Relaxed structures: P-4m2 InGaSb2(100) [zincblende (110)] on R-3m Ca2AsI(10-14)

4 cells of InGaSb2(100) on 3 of Ca2AsI(10-14), with [010] along [20-2-1]; the film is strained by +2.7% and +0.8% in the plane and −1.2% along its normal. The learned potential PET-MAD placed the film on the substrate, for up to three pairs of terminations. DFT then relaxed up to 6 Å on each side of the interface, with the rest of the substrate held and the rest of the film rigid, and the same atoms of each slab alone.

The interface (18 As, 36 Ca, 20 Ga, 18 I, 20 In and 40 Sb atoms), relaxed in r2SCAN+rVV10:
152
Lattice="0 8.961 0 -13.1159 0 0 0 0 51.84" pbc="T T F"
I -10.93 2.826 6.593
I -6.558 2.826 6.593
I -2.186 2.826 6.593
Ca -8.748 5.431 6.629
Ca -4.376 5.431 6.629
Ca -0.004 5.431 6.629
As -10.934 7.234 6.658
As -6.562 7.234 6.658
As -2.19 7.234 6.658
Ca -8.75 0.179 6.905
Ca -4.378 0.179 6.905
Ca -0.006 0.179 6.905
Ca -10.935 7.485 9.568
Ca -6.563 7.485 9.568
Ca -2.191 7.485 9.568
As -8.746 0.432 9.79
As -4.374 0.432 9.79
As -0.002 0.432 9.79
I -8.744 4.909 9.835
I -4.372 4.909 9.835
I 0 4.909 9.835
Ca -10.93 2.34 9.989
Ca -6.558 2.34 9.989
Ca -2.186 2.34 9.989
Ca -8.744 0.659 12.676
Ca -4.372 0.659 12.676
Ca 0 0.659 12.676
As -10.93 2.562 12.906
As -6.558 2.562 12.906
As -2.186 2.562 12.906
I -10.93 7.042 12.906
I -6.558 7.042 12.906
I -2.186 7.042 12.906
Ca -8.744 4.465 13.136
Ca -4.372 4.465 13.136
Ca 0 4.465 13.136
Ca -10.93 2.792 15.804
Ca -6.558 2.792 15.804
Ca -2.186 2.792 15.804
I -8.744 0.214 16.034
I -4.372 0.214 16.034
I 0 0.214 16.034
As -8.744 4.695 16.034
As -4.372 4.695 16.034
As 0 4.695 16.034
Ca -10.93 6.598 16.264
Ca -6.558 6.598 16.264
Ca -2.186 6.598 16.264
Ca -4.366 4.924 18.935
Ca -0.009 4.921 18.899
Ca -8.737 4.92 18.961
I -10.871 2.319 19.074
I -2.218 2.309 19.07
As -2.197 6.826 19.116
I -6.578 2.289 19.213
As -10.913 6.81 19.15
As -6.562 6.85 19.255
Ca 0.001 8.717 19.271
Ca -4.339 8.712 19.403
Ca -8.782 8.691 19.494
I -0.063 4.413 22.018
Ca -2.065 7.02 22.001
As -0.004 0.019 22.087
I -4.228 4.399 22.144
Ca -11.053 6.995 22.067
Ca -6.543 6.969 22.215
As -4.252 0.01 22.331
Ca -11.051 1.915 22.282
Ca -2.03 1.884 22.392
I -8.778 4.41 22.357
Ca -6.571 1.898 22.502
As -8.812 8.943 22.556
In -10.027 8.92 25.048
Sb -11.92 6.759 25.133
In -4.083 8.922 25.069
Sb -11.92 2.148 25.224
Sb -5.704 6.654 25.291
Sb -5.631 2.272 25.413
In -10.521 4.468 25.828
In -4.062 4.504 25.827
Sb -1.982 8.922 27.133
Sb -1.727 4.467 27.32
Ga -0.303 6.809 27.328
Ga -0.349 2.1 27.372
Sb -8.471 8.932 27.417
Sb -8.365 4.457 27.548
Ga -6.968 2.166 27.646
Ga -6.95 6.742 27.592
In -3.598 4.461 29.547
In -3.584 8.93 29.513
Sb -12.001 2.195 29.622
In -10.289 4.461 29.628
Sb -12.002 6.72 29.612
In -10.252 8.935 29.598
Sb -5.323 2.203 29.702
Sb -5.335 6.706 29.68
Ga -6.958 2.217 31.808
Ga -0.4 2.217 31.808
Sb -8.467 4.457 31.809
Sb -1.91 4.457 31.809
Ga -6.958 6.697 31.808
Ga -0.4 6.697 31.808
Sb -8.467 8.938 31.809
Sb -1.91 8.938 31.809
Sb -11.973 2.217 34.003
Sb -5.415 2.217 34.003
In -10.242 4.456 34.006
In -3.684 4.456 34.006
Sb -11.973 6.698 34.003
Sb -5.415 6.698 34.003
In -10.242 8.937 34.006
In -3.684 8.937 34.006
Ga -6.958 2.217 36.199
Ga -0.4 2.217 36.199
Sb -8.467 4.457 36.2
Sb -1.91 4.457 36.2
Ga -6.958 6.697 36.199
Ga -0.4 6.697 36.199
Sb -8.467 8.938 36.2
Sb -1.91 8.938 36.2
Sb -11.973 2.217 38.394
Sb -5.415 2.217 38.394
In -10.242 4.456 38.397
In -3.684 4.456 38.397
Sb -11.973 6.698 38.394
Sb -5.415 6.698 38.394
In -10.242 8.937 38.397
In -3.684 8.937 38.397
Ga -6.958 2.217 40.59
Ga -0.4 2.217 40.59
Sb -8.467 4.457 40.591
Sb -1.91 4.457 40.591
Ga -6.958 6.697 40.59
Ga -0.4 6.697 40.59
Sb -8.467 8.938 40.591
Sb -1.91 8.938 40.591
Sb -11.912 2.217 42.734
Sb -5.354 2.217 42.734
Sb -11.912 6.698 42.734
Sb -5.354 6.698 42.734
In -10.169 4.458 42.887
In -3.611 4.458 42.887
In -10.169 8.939 42.887
In -3.611 8.939 42.887
Ga -7.387 2.212 44.41
Ga -0.829 2.212 44.41
Ga -7.387 6.692 44.41
Ga -0.829 6.692 44.41
Sb -8.58 4.451 45.257
Sb -2.022 4.451 45.257
Sb -8.58 8.931 45.257
Sb -2.022 8.931 45.257

The strained slab of P-4m2 InGaSb2(100) [zincblende (110)] alone (20 Ga, 20 In and 40 Sb atoms), relaxed in r2SCAN+rVV10:
80
Lattice="0 8.961 0 -13.1159 0 0 0 0 33.6" pbc="T T F"
Sb -12.183 2.214 6.692
Sb -5.625 2.214 6.692
Sb -12.183 6.695 6.692
Sb -5.626 6.694 6.692
In -10.694 4.454 7.424
In -4.136 4.454 7.424
In -10.694 8.935 7.424
In -4.136 8.935 7.424
Ga -6.917 2.216 9.024
Ga -0.359 2.216 9.024
Ga -6.917 6.697 9.024
Ga -0.359 6.697 9.024
Sb -8.435 4.457 9.053
Sb -1.877 4.457 9.053
Sb -8.435 8.937 9.054
Sb -1.878 8.937 9.053
Sb -11.986 2.218 11.266
Sb -5.428 2.218 11.266
In -10.243 4.458 11.26
In -3.685 4.458 11.26
Sb -11.986 6.698 11.266
Sb -5.428 6.698 11.266
In -10.243 8.939 11.26
In -3.685 8.939 11.26
Ga -6.965 2.216 13.459
Ga -0.407 2.216 13.459
Sb -8.475 4.456 13.46
Sb -1.917 4.456 13.46
Ga -6.965 6.696 13.459
Ga -0.407 6.696 13.459
Sb -8.475 8.937 13.46
Sb -1.917 8.937 13.46
Sb -11.98 2.216 15.654
Sb -5.422 2.216 15.654
In -10.249 4.455 15.657
In -3.692 4.455 15.657
Sb -11.98 6.697 15.654
Sb -5.422 6.697 15.654
In -10.249 8.936 15.657
In -3.692 8.936 15.657
Ga -6.965 2.216 17.85
Ga -0.407 2.216 17.85
Ga -6.965 6.696 17.85
Ga -0.407 6.696 17.85
Sb -8.475 4.456 17.851
Sb -1.917 4.456 17.851
Sb -8.475 8.937 17.851
Sb -1.917 8.937 17.851
Sb -11.98 2.216 20.045
Sb -5.422 2.216 20.045
In -10.249 4.455 20.047
In -3.692 4.455 20.047
Sb -11.98 6.697 20.045
Sb -5.422 6.697 20.045
In -10.249 8.936 20.047
In -3.692 8.936 20.047
Ga -6.965 2.216 22.241
Ga -0.407 2.216 22.241
Sb -8.475 4.456 22.242
Sb -1.917 4.456 22.242
Ga -6.965 6.696 22.241
Ga -0.407 6.696 22.241
Sb -8.475 8.937 22.242
Sb -1.917 8.937 22.242
Sb -11.919 2.216 24.385
Sb -5.361 2.216 24.385
Sb -11.919 6.697 24.385
Sb -5.361 6.697 24.385
In -10.176 4.457 24.538
In -3.618 4.457 24.538
In -10.176 8.938 24.538
In -3.618 8.938 24.538
Ga -7.395 2.211 26.061
Ga -0.837 2.211 26.061
Ga -7.395 6.691 26.061
Ga -0.837 6.691 26.061
Sb -8.587 4.45 26.908
Sb -2.029 4.45 26.908
Sb -8.587 8.931 26.908
Sb -2.029 8.931 26.908

The interface (18 As, 36 Ca, 20 Ga, 18 I, 20 In and 40 Sb atoms), relaxed in r2SCAN+rVV10:
152
Lattice="0 8.961 0 -13.1159 0 0 0 0 51.84" pbc="T T F"
I -10.93 2.826 6.646
I -6.558 2.826 6.646
I -2.186 2.826 6.646
Ca -8.748 5.431 6.682
Ca -4.376 5.431 6.682
Ca -0.004 5.431 6.682
As -10.934 7.234 6.711
As -6.562 7.234 6.711
As -2.19 7.234 6.711
Ca -8.75 0.179 6.958
Ca -4.378 0.179 6.958
Ca -0.006 0.179 6.958
Ca -10.935 7.485 9.621
Ca -6.563 7.485 9.621
Ca -2.191 7.485 9.621
As -8.746 0.432 9.842
As -4.374 0.432 9.842
As -0.002 0.432 9.842
I -8.744 4.909 9.887
I -4.372 4.909 9.887
I 0 4.909 9.887
Ca -10.93 2.34 10.042
Ca -6.558 2.34 10.042
Ca -2.186 2.34 10.042
Ca -8.744 0.659 12.729
Ca -4.372 0.659 12.729
Ca 0 0.659 12.729
As -10.93 2.562 12.959
As -6.558 2.562 12.959
As -2.186 2.562 12.959
I -10.93 7.042 12.959
I -6.558 7.042 12.959
I -2.186 7.042 12.959
Ca -8.744 4.465 13.188
Ca -4.372 4.465 13.188
Ca 0 4.465 13.188
Ca -10.93 2.792 15.857
Ca -6.558 2.792 15.857
Ca -2.186 2.792 15.857
I -8.744 0.214 16.087
I -4.372 0.214 16.087
I 0 0.214 16.087
As -8.744 4.695 16.087
As -4.372 4.695 16.087
As 0 4.695 16.087
Ca -10.93 6.598 16.317
Ca -6.558 6.598 16.317
Ca -2.186 6.598 16.317
Ca -8.738 4.92 19.013
Ca -4.369 4.927 18.98
Ca -0.022 4.921 18.954
I -10.876 2.305 19.116
I -2.22 2.287 19.124
As -10.919 6.812 19.197
As -2.206 6.831 19.176
I -6.59 2.26 19.256
As -6.57 6.863 19.31
Ca -0.016 8.716 19.349
Ca -4.34 8.711 19.507
Ca -8.791 8.684 19.573
I -4.239 4.36 22.099
I -0.085 4.382 22.061
Ca -11.054 6.968 22.1
Ca -2.078 6.977 22.075
As -0.02 8.955 22.181
Ca -11.039 1.879 22.295
Ca -6.568 6.91 22.264
I -8.769 4.377 22.355
Ca -6.603 1.878 22.528
Ca -2.056 1.862 22.501
As -4.269 8.928 22.486
As -8.838 8.899 22.768
Sb -11.745 6.668 25.114
Ga -10.135 8.906 25.068
Ga -4.235 8.915 25.055
Sb -11.755 2.208 25.209
Sb -5.525 6.57 25.228
Sb -5.475 2.326 25.335
Ga -10.583 4.452 25.94
Ga -4.139 4.481 25.966
Sb -2.304 8.909 27.167
In -0.406 6.809 27.317
In -0.453 2.077 27.373
Sb -8.763 8.916 27.416
Sb -2.037 4.459 27.517
In -7.046 2.144 27.631
In -7.025 6.734 27.579
Sb -8.646 4.446 27.686
Sb -11.839 2.174 29.629
Sb -11.845 6.711 29.618
Ga -10.289 8.918 29.634
Ga -3.638 8.915 29.569
Sb -5.17 2.179 29.703
Ga -10.365 4.447 29.716
Ga -3.703 4.447 29.669
Sb -5.184 6.703 29.687
In -7.004 2.2 31.854
In -0.446 2.2 31.854
Sb -8.734 4.441 31.852
Sb -2.176 4.441 31.852
In -7.004 6.68 31.854
In -0.446 6.68 31.854
Sb -8.734 8.922 31.852
Sb -2.176 8.922 31.852
Sb -11.787 2.201 34.049
Sb -5.229 2.201 34.049
Ga -10.277 4.441 34.048
Ga -3.72 4.441 34.048
Sb -11.787 6.681 34.049
Sb -5.229 6.681 34.049
Ga -10.277 8.921 34.048
Ga -3.72 8.921 34.048
In -7.004 2.2 36.245
In -0.446 2.2 36.245
Sb -8.734 4.441 36.243
Sb -2.176 4.441 36.243
In -7.004 6.68 36.245
In -0.446 6.68 36.245
Sb -8.734 8.922 36.243
Sb -2.176 8.922 36.243
Sb -11.787 2.201 38.44
Sb -5.229 2.201 38.44
Ga -10.277 4.441 38.438
Ga -3.72 4.441 38.438
Sb -11.787 6.681 38.44
Sb -5.229 6.681 38.44
Ga -10.277 8.921 38.438
Ga -3.72 8.921 38.438
In -7.004 2.2 40.636
In -0.446 2.2 40.636
Sb -8.734 4.441 40.633
Sb -2.176 4.441 40.633
In -7.004 6.68 40.636
In -0.446 6.68 40.636
Sb -8.734 8.922 40.633
Sb -2.176 8.922 40.633
Sb -11.738 2.198 42.826
Sb -5.18 2.198 42.826
Sb -11.738 6.678 42.826
Sb -5.18 6.678 42.826
Ga -10.234 4.438 42.876
Ga -3.676 4.438 42.876
Ga -10.234 8.918 42.876
Ga -3.676 8.918 42.876
In -7.452 2.194 44.447
In -0.894 2.194 44.447
In -7.452 6.674 44.447
In -0.894 6.674 44.447
Sb -8.919 4.433 45.203
Sb -2.361 4.433 45.203
Sb -8.919 8.913 45.203
Sb -2.361 8.913 45.203

The strained slab of P-4m2 InGaSb2(100) [zincblende (110)] alone (20 Ga, 20 In and 40 Sb atoms), relaxed in r2SCAN+rVV10:
80
Lattice="0 8.961 0 -13.1159 0 0 0 0 33.6" pbc="T T F"
Sb -11.943 2.199 6.675
Sb -5.384 2.199 6.676
Sb -11.942 6.68 6.675
Sb -5.385 6.679 6.675
Ga -10.754 4.439 7.534
Ga -4.197 4.44 7.535
Ga -10.755 8.92 7.535
Ga -4.197 8.919 7.535
In -6.984 2.202 9.04
In -0.426 2.201 9.04
In -6.984 6.682 9.04
In -0.426 6.682 9.041
Sb -8.718 4.442 9.226
Sb -2.16 4.442 9.226
Sb -8.718 8.922 9.226
Sb -2.16 8.922 9.226
Sb -11.834 2.201 11.328
Sb -5.276 2.201 11.328
Sb -11.834 6.682 11.328
Sb -5.276 6.682 11.328
Ga -10.312 4.442 11.396
Ga -3.755 4.442 11.396
Ga -10.312 8.922 11.395
Ga -3.755 8.922 11.396
In -7.02 2.2 13.564
In -0.463 2.2 13.564
Sb -8.751 4.441 13.561
Sb -2.193 4.441 13.561
In -7.02 6.68 13.564
In -0.463 6.68 13.564
Sb -8.751 8.922 13.561
Sb -2.193 8.922 13.561
Sb -11.804 2.201 15.759
Sb -5.246 2.201 15.759
Ga -10.294 4.441 15.757
Ga -3.736 4.441 15.757
Sb -11.804 6.681 15.759
Sb -5.246 6.681 15.759
Ga -10.294 8.921 15.757
Ga -3.736 8.921 15.757
In -7.02 2.2 17.955
In -0.463 2.2 17.955
Sb -8.751 4.441 17.952
Sb -2.193 4.441 17.952
In -7.02 6.68 17.955
In -0.463 6.68 17.955
Sb -8.751 8.922 17.952
Sb -2.193 8.922 17.952
Sb -11.804 2.201 20.15
Sb -5.246 2.201 20.15
Ga -10.294 4.441 20.148
Ga -3.736 4.441 20.148
Sb -11.804 6.681 20.15
Sb -5.246 6.681 20.15
Ga -10.294 8.921 20.148
Ga -3.736 8.921 20.148
In -7.02 2.2 22.346
In -0.463 2.2 22.346
Sb -8.751 4.441 22.343
Sb -2.193 4.441 22.343
In -7.02 6.68 22.346
In -0.463 6.68 22.346
Sb -8.751 8.922 22.343
Sb -2.193 8.922 22.343
Sb -11.754 2.198 24.536
Sb -5.196 2.198 24.536
Sb -11.754 6.678 24.536
Sb -5.196 6.678 24.536
Ga -10.25 4.438 24.585
Ga -3.692 4.438 24.585
Ga -10.25 8.918 24.585
Ga -3.692 8.918 24.585
In -7.468 2.194 26.156
In -0.91 2.194 26.156
In -7.468 6.674 26.156
In -0.91 6.674 26.156
Sb -8.935 4.433 26.912
Sb -2.377 4.433 26.912
Sb -8.935 8.913 26.912
Sb -2.377 8.913 26.912
